Relaxed surfaces of SnLi3 (Fm-3m)

Miller indices refer to the conventional cell with roughly a = 6.5 Å. A slab's termination, or an adsorbate's site, needn't be the most stable one. Unless it was free, the lattice is the bulk crystal's, which may come from another functional.

A (111) slab (24 Li and 8 Sn atoms), relaxed in r2SCAN:
32
Lattice="4.6432 0 0 0 8.0422 0 0 0 29.4446" pbc="T T F"
Li 0 2.674 7.59
Li 0 5.571 8.025
Li 2.322 1.075 8.076
Sn 2.322 3.907 8.893
Sn 0 0.108 9.175
Li 2.322 6.661 9.807
Li 0 2.742 10.151
Li 2.322 1.297 10.864
Li 0 5.442 10.894
Li 2.322 4.021 11.808
Li 0 0.036 11.943
Sn 2.322 6.701 12.842
Sn 0 2.711 12.918
Li 2.322 1.337 13.732
Li 0 5.381 13.738
Li 2.322 4.015 14.686
Li 0 0.006 14.759
Li 0 2.684 15.712
Li 2.322 6.682 15.706
Sn 2.322 1.31 16.526
Sn 0 5.362 16.603
Li 2.322 3.985 17.501
Li 0 0 17.636
Li 0 2.725 18.58
Li 2.322 6.622 18.551
Li 2.322 1.279 19.293
Li 0 5.402 19.638
Sn 2.322 3.913 20.27
Sn 0 0.114 20.551
Li 0 2.947 21.369
Li 2.322 6.492 21.42
Li 2.322 1.347 21.855

A (111) slab (12 Li and 4 Sn atoms), relaxed in r2SCAN with the first 6 atoms held:
16
Lattice="4.6432 0 0 -2.3216 4.0211 0 0 0 28.4968" pbc="T T F"
Li 0 0 11.879
Sn 0 2.681 12.827
Li 2.322 1.34 13.775
Li 0 0 14.722
Li 0 2.681 15.67
Sn 2.322 1.34 16.618
Li 0 2.681 7.456
Li 2.322 1.34 8.292
Sn 0 0 8.886
Li 0 2.681 10.027
Li 2.322 1.34 10.989
Li 0 0 17.455
Li 0 2.681 18.507
Li 2.322 1.34 19.59
Sn 0 0 20.21
Li 0 2.681 21.334

A (110) slab (21 Li and 7 Sn atoms), relaxed in r2SCAN:
28
Lattice="4.6432 0 0 0 6.5665 0 0 0 28.2096" pbc="T T F"
Li 2.322 1.486 7.01
Li 2.322 5.08 7.01
Sn 0 0 7.317
Li 0 3.283 7.431
Sn 2.322 3.283 9.277
Li 2.322 0 9.428
Li 0 1.654 9.576
Li 0 4.913 9.576
Li 2.322 1.67 11.748
Li 2.322 4.896 11.748
Sn 0 0 11.831
Li 0 3.283 11.876
Li 2.322 0 14.105
Li 0 1.659 14.105
Sn 2.322 3.283 14.105
Li 0 4.907 14.105
Li 0 3.283 16.334
Sn 0 0 16.379
Li 2.322 1.67 16.461
Li 2.322 4.896 16.461
Li 0 1.654 18.634
Li 0 4.913 18.634
Li 2.322 0 18.782
Sn 2.322 3.283 18.933
Li 0 3.283 20.778
Sn 0 0 20.892
Li 2.322 1.486 21.2
Li 2.322 5.08 21.2

A (331) slab (42 Li and 14 Sn atoms), relaxed in r2SCAN:
56
Lattice="9.2864 0 0 2.3216 10.1196 0 0 0 24.8251" pbc="T T F"
Li 2.106 1.591 7.534
Li 7.187 1.622 7.532
Li 4.64 3.126 7.564
Sn 4.653 0.326 8.097
Li 4.765 8.702 8.186
Li 9.168 8.695 8.175
Sn 2.316 9.964 8.274
Li 9.291 5.045 8.666
Li 2.316 7.034 8.838
Li 6.96 6.846 8.981
Li 4.628 5.375 9.096
Sn 2.413 3.831 9.331
Sn 6.876 3.844 9.388
Li 9.303 2.28 9.587
Li 4.64 2.239 10.08
Li 2.286 0.537 10.194
Li 6.997 0.663 10.152
Sn 9.262 7.241 10.619
Li 7.004 9.069 10.59
Sn 4.667 7.474 10.797
Li 2.262 8.928 10.809
Li 2.346 5.836 11.343
Li 9.326 4.213 11.503
Li 4.592 4.386 11.539
Li 6.929 5.824 11.482
Li 2.352 2.72 12.018
Li 6.935 2.775 12.078
Sn 9.267 1.127 12.257
Sn 4.663 1.004 12.568
Li 9.316 9.475 12.747
Li 4.613 9.53 12.807
Li 9.322 6.426 13.343
Li 2.373 7.864 13.287
Li 6.926 8.037 13.322
Li 4.619 6.414 13.482
Li 4.702 3.322 14.016
Sn 2.298 4.776 14.028
Li 9.247 3.181 14.235
Sn 6.989 5.009 14.206
Li 2.357 1.593 14.631
Li 6.932 1.468 14.673
Li 2.325 10.011 14.745
Li 6.948 9.97 15.238
Sn 9.376 8.406 15.437
Sn 4.552 8.419 15.495
Li 2.336 6.875 15.729
Li 9.291 5.405 15.844
Li 4.649 5.216 15.987
Li 6.96 7.205 16.16
Sn 4.649 2.286 16.551
Li 2.2 3.548 16.639
Li 7.083 3.555 16.65
Sn 9.277 1.805 16.728
Li 2.537 0.539 17.291
Li 6.742 0.509 17.293
Li 2.324 9.125 17.261

A (210) slab (42 Li and 14 Sn atoms), relaxed in r2SCAN:
56
Lattice="6.5665 0 0 0 14.6831 0 0 0 24.5581" pbc="T T F"
Li 3.283 0.625 7.409
Li 1.476 12.585 7.577
Li 5.09 12.585 7.577
Sn 0 0.305 7.684
Li 1.663 4.99 7.877
Li 4.903 4.99 7.877
Sn 0 10.405 8.45
Li 3.283 10.413 8.557
Sn 3.283 3.066 8.891
Li 0 2.855 9.028
Li 1.505 8.082 9.078
Li 5.061 8.082 9.078
Sn 3.283 13.218 9.676
Li 1.742 0.881 9.752
Li 4.824 0.881 9.752
Sn 0 5.828 9.912
Li 0 13.184 10.074
Li 3.283 5.853 10.274
Li 1.69 10.973 10.605
Li 4.877 10.973 10.605
Li 1.59 3.787 11.111
Li 4.977 3.787 11.111
Sn 3.283 8.701 11.234
Li 0 8.86 11.224
Li 3.283 1.804 11.804
Sn 0 1.532 11.851
Li 1.52 6.607 12.279
Li 5.046 6.607 12.279
Li 1.75 13.949 12.279
Li 4.816 13.949 12.279
Sn 0 11.683 12.707
Li 3.283 11.411 12.754
Li 0 4.354 13.335
Sn 3.283 4.514 13.324
Li 1.59 9.428 13.447
Li 4.977 9.428 13.447
Li 1.69 2.242 13.953
Li 4.877 2.242 13.953
Li 3.283 7.362 14.284
Li 0 0.031 14.484
Sn 0 7.387 14.647
Li 1.742 12.334 14.806
Li 4.824 12.334 14.806
Sn 3.283 14.68 14.882
Li 1.505 5.132 15.48
Li 5.061 5.132 15.48
Li 0 10.36 15.531
Sn 3.283 10.149 15.667
Li 3.283 2.801 16.002
Sn 0 2.81 16.108
Li 1.663 8.225 16.681
Li 4.903 8.225 16.681
Sn 0 12.91 16.874
Li 1.476 0.63 16.981
Li 5.09 0.63 16.981
Li 3.283 12.59 17.149
